Relaxed surfaces of Pd2TiO6 (P42/mnm)

Miller indices refer to the conventional cell with roughly a = 4.5 Å, c = 9.2 Å. A slab's termination, or an adsorbate's site, needn't be the most stable one. Unless it was free, the lattice is the bulk crystal's, which may come from another functional.

A (110) slab (48 O, 16 Pd and 8 Ti atoms), relaxed in r2SCAN:
72
Lattice="6.4444 0 0 0 9.1561 0 0 0 26.8741" pbc="T T F"
O 0 3.052 7.348
O 0 6.104 7.348
O 0 0 7.352
O 2.012 4.578 8.339
O 4.433 4.578 8.339
Ti 0 4.578 8.352
O 1.991 1.446 8.514
O 4.453 1.446 8.514
O 1.991 7.71 8.514
O 4.453 7.71 8.514
Pd 0 1.525 8.584
Pd 3.222 3.049 8.594
Pd 3.222 6.107 8.594
Pd 0 7.631 8.584
Ti 3.222 0 8.804
O 0 3.129 9.815
O 0 6.027 9.815
O 0 0 9.862
O 3.222 0 10.621
O 3.222 3.1 10.575
O 3.222 6.056 10.575
Ti 0 0 11.783
O 1.249 1.488 11.816
O 5.196 1.488 11.816
Pd 0 3.051 11.764
O 1.263 4.578 11.785
O 5.182 4.578 11.785
Pd 0 6.105 11.764
O 1.249 7.668 11.816
O 5.196 7.668 11.816
Pd 3.222 1.556 11.861
Ti 3.222 4.578 11.876
Pd 3.222 7.6 11.861
O 3.222 0 13.116
O 3.222 3.111 13.09
O 3.222 6.045 13.09
O 0 0 13.758
O 0 3.111 13.785
O 0 6.045 13.785
Pd 0 1.556 15.013
Ti 0 4.578 14.998
Pd 0 7.6 15.013
Ti 3.222 0 15.091
O 1.973 1.488 15.058
O 4.471 1.488 15.058
Pd 3.222 3.051 15.11
O 1.959 4.578 15.089
O 4.485 4.578 15.089
Pd 3.222 6.105 15.11
O 1.973 7.668 15.058
O 4.471 7.668 15.058
O 0 0 16.253
O 0 3.1 16.299
O 0 6.056 16.299
O 3.222 0 17.012
O 3.222 3.129 17.059
O 3.222 6.027 17.059
Ti 0 0 18.07
Pd 3.222 1.525 18.29
Pd 0 3.049 18.28
Pd 0 6.107 18.28
Pd 3.222 7.631 18.29
O 1.231 1.446 18.361
O 5.213 1.446 18.361
O 1.231 7.71 18.361
O 5.213 7.71 18.361
O 1.21 4.578 18.536
Ti 3.222 4.578 18.522
O 5.234 4.578 18.536
O 3.222 0 19.522
O 3.222 3.052 19.527
O 3.222 6.104 19.527

A (210) slab (60 O, 20 Pd and 10 Ti atoms), relaxed in r2SCAN with the first 36 atoms held:
90
Lattice="9.1561 0 0 0 10.1896 0 0 0 25.4564" pbc="T T F"
Pd 1.536 1.019 10.803
Ti 4.578 1.019 10.803
Pd 7.62 1.019 10.803
O 1.474 2.893 11.428
O 4.578 2.886 11.426
O 7.682 2.893 11.428
O 0 7.529 11.652
O 3.104 7.527 11.658
O 6.052 7.527 11.658
Ti 0 4.076 11.822
Pd 3.042 4.076 11.822
Pd 6.114 4.076 11.822
O 0 0.622 11.993
O 3.104 0.625 11.987
O 6.052 0.625 11.987
O 1.474 5.259 12.217
O 4.578 5.265 12.219
O 7.682 5.259 12.217
Pd 1.536 7.133 12.841
Ti 4.578 7.133 12.841
Pd 7.62 7.133 12.841
O 1.474 9.006 13.466
O 4.578 9 13.464
O 7.682 9.006 13.466
O 0 3.453 13.69
O 3.104 3.451 13.696
O 6.052 3.451 13.696
Ti 0 0 13.86
Pd 3.042 0 13.86
Pd 6.114 0 13.86
O 0 6.736 14.031
O 3.104 6.738 14.024
O 6.052 6.738 14.024
O 1.474 1.183 14.255
O 4.578 1.189 14.257
O 7.682 1.183 14.255
O 1.491 0.993 7.24
O 7.665 0.993 7.24
O 4.578 1.027 7.254
O 0 5.515 7.604
O 3.05 5.497 7.591
O 6.106 5.497 7.591
Ti 0 1.841 7.81
Pd 3.038 2.104 7.789
Pd 6.118 2.104 7.789
O 1.444 3.287 8.026
O 4.578 3.302 8.047
O 7.712 3.287 8.026
Ti 4.578 5.209 8.556
Pd 1.527 5.095 8.761
Pd 7.629 5.095 8.761
O 4.578 7.109 9.169
O 1.462 7.043 9.292
O 7.694 7.043 9.292
O 0 1.451 9.639
O 3.088 1.462 9.613
O 6.068 1.462 9.613
Pd 3.042 8.193 9.757
Pd 6.114 8.193 9.757
Ti 0 8.068 9.93
O 0 4.72 9.978
O 3.108 4.729 9.955
O 6.048 4.729 9.955
O 4.578 9.425 10.006
O 1.439 9.382 10.056
O 7.717 9.382 10.056
Pd 1.531 3.048 14.879
Pd 7.625 3.048 14.879
Ti 4.578 2.969 15.095
O 1.443 4.907 15.629
O 7.713 4.907 15.629
Ti 0 6.117 15.722
O 0 9.479 15.659
O 3.141 9.581 15.718
O 6.015 9.581 15.718
O 4.578 4.845 15.79
O 0 2.632 16.046
Pd 3.049 6.077 15.986
Pd 6.107 6.077 15.986
O 3.056 2.64 16.053
O 6.1 2.64 16.053
O 1.448 7.21 16.521
O 7.708 7.21 16.521
O 4.578 7.139 16.645
Pd 1.536 9.132 16.853
Pd 7.62 9.132 16.853
Ti 4.578 8.988 17.048
O 0 9.018 18.045
O 3.08 9.018 18.068
O 6.076 9.018 18.068

A (111) slab (48 O, 16 Pd and 8 Ti atoms), relaxed in r2SCAN with the first 27 atoms held:
72
Lattice="6.4444 0 0 3.2222 9.7066 0 0 0 27.208" pbc="T T F"
O 3.222 6.914 11.414
Pd 6.444 3.628 11.586
O 3.222 0.375 11.764
Pd 3.222 5.049 12.087
O 5.197 5.107 12.107
O 7.692 5.107 12.107
O 6.444 0.133 12.45
Ti 6.444 6.498 12.596
O 3.222 3.155 12.742
Pd 3.222 7.946 13.106
O 5.197 7.888 13.086
O 7.692 7.888 13.086
O 6.444 2.914 13.429
Pd 6.444 9.367 13.606
O 3.222 6.081 13.779
O 1.969 1.109 14.116
O 4.476 1.109 14.116
Ti 6.444 1.109 14.116
O 6.444 5.844 14.453
Pd 3.222 2.558 14.626
O 3.222 9.012 14.803
O 1.975 4.038 15.147
O 4.469 4.038 15.147
Pd 6.444 3.979 15.126
O 6.444 8.77 15.49
Ti 3.222 5.428 15.636
O 6.444 2.086 15.782
O 6.015 5.138 7.338
O 1.6 3.711 7.539
O 4.14 3.169 7.872
Ti 6.001 3.517 8.103
Pd 2.335 2.099 8.184
Pd 3.018 4.792 8.422
O 6.367 8.028 8.352
O 6.828 1.653 8.612
O 8.329 6.344 8.89
Pd 6.338 6.201 9.005
O 4.365 6.259 9.003
O 3.338 1.085 9.437
O 6.327 4.273 9.72
Ti 3.173 7.526 9.703
O 8.453 9.014 9.893
O 4.46 8.962 9.951
Pd 6.443 8.975 10.054
O 3.22 4.024 10.374
Pd 6.507 0.79 10.46
O 6.462 7.133 10.739
O 5.213 2.205 10.998
O 1.291 2.197 11.082
Ti 3.261 2.192 11.082
O 4.476 6.812 16.111
O 8.413 6.813 16.109
Pd 6.445 6.927 16.119
O 3.222 1.786 16.44
Pd 3.222 8.233 16.737
O 6.445 5.035 16.796
O 4.455 9.674 17.299
O 8.434 9.674 17.297
O 3.221 4.694 17.444
Ti 6.444 9.667 17.378
Pd 6.444 1.48 17.621
O 6.445 7.896 17.803
Pd 3.222 2.831 18.147
O 1.222 2.895 18.265
O 5.222 2.895 18.264
O 3.222 7.505 18.532
Ti 6.444 4.531 18.589
O 3.223 1.027 18.851
Pd 3.222 5.659 19.09
O 5.141 5.554 19.257
O 7.747 5.554 19.259
O 3.222 3.85 19.817

A (100) slab (36 O, 12 Pd and 6 Ti atoms), relaxed in r2SCAN:
54
Lattice="4.5569 0 0 0 9.1561 0 0 0 27.8653" pbc="T T F"
O 0.768 1.495 7.33
O 0.768 7.661 7.33
O 0.837 4.578 7.401
Ti 0.224 0 8.194
Pd 0.01 3.043 8.287
Pd 0.01 6.113 8.287
O 3.508 1.445 8.932
O 3.508 7.711 8.932
O 3.56 4.578 9.043
O 1.34 0 9.693
O 1.304 3.086 9.719
O 1.304 6.07 9.719
Pd 2.316 1.524 10.474
Ti 2.349 4.578 10.547
Pd 2.316 7.632 10.474
O 3.3 0 11.287
O 3.248 3.09 11.313
O 3.248 6.066 11.313
O 0.983 1.477 11.988
O 0.969 4.578 11.963
O 0.983 7.679 11.988
Ti 0.059 0 12.766
Pd 0.026 3.039 12.802
Pd 0.026 6.117 12.802
O 3.631 1.468 13.61
O 3.619 4.578 13.599
O 3.631 7.688 13.61
O 1.341 0 14.266
O 1.352 3.11 14.255
O 1.352 6.046 14.255
Pd 2.305 1.539 15.063
Ti 2.338 4.578 15.099
Pd 2.305 7.617 15.063
O 3.248 0 15.902
O 3.261 3.101 15.877
O 3.261 6.055 15.877
O 0.969 1.488 16.552
O 1.021 4.578 16.578
O 0.969 7.668 16.552
Ti 0.071 0 17.319
Pd 0.037 3.054 17.391
Pd 0.037 6.102 17.391
O 3.582 1.492 18.146
O 3.582 7.665 18.146
O 3.619 4.578 18.172
O 1.282 0 18.822
O 1.23 3.133 18.933
O 1.23 6.023 18.933
Pd 2.288 1.535 19.579
Pd 2.288 7.621 19.579
Ti 2.503 4.578 19.671
O 3.115 0 20.464
O 3.047 3.083 20.535
O 3.047 6.073 20.535
